Relaxed structures: MgTlH3

In MgTlH3, one Tl atom in 8 was replaced by Zn or Cd. All runs used one cell of 40 atoms, in which the atoms and the lattice relaxed.

Zn substituting for Tl in MgTlH3 (Pm-3m), 1 in 8, spin-polarized, relaxed in PBE (Quantum ESPRESSO) (doubtful):
{"group": "Pm-3m", "cell": {"a": 8.02}, "sites": [["H", "12i", 0, 0.2466, 0.2466], ["H", "12j", 0.2489, 0.2489, 0.5], ["Mg", "8g", 0.2475, 0.2475, 0.2475], ["Tl", "1b", 0.5, 0.5, 0.5], ["Tl", "3c", 0, 0.5, 0.5], ["Tl", "3d", 0, 0, 0.5], ["Zn", "1a", 0, 0, 0]]}

Cd substituting for Tl in MgTlH3 (Pm-3m), 1 in 8, spin-polarized, relaxed in PBE (Quantum ESPRESSO):
{"group": "Pm-3m", "cell": {"a": 8.034}, "sites": [["Cd", "1a", 0, 0, 0], ["H", "12i", 0, 0.2477, 0.2477], ["H", "12j", 0.2492, 0.2492, 0.5], ["Mg", "8g", 0.2484, 0.2484, 0.2484], ["Tl", "1b", 0.5, 0.5, 0.5], ["Tl", "3c", 0, 0.5, 0.5], ["Tl", "3d", 0, 0, 0.5]]}
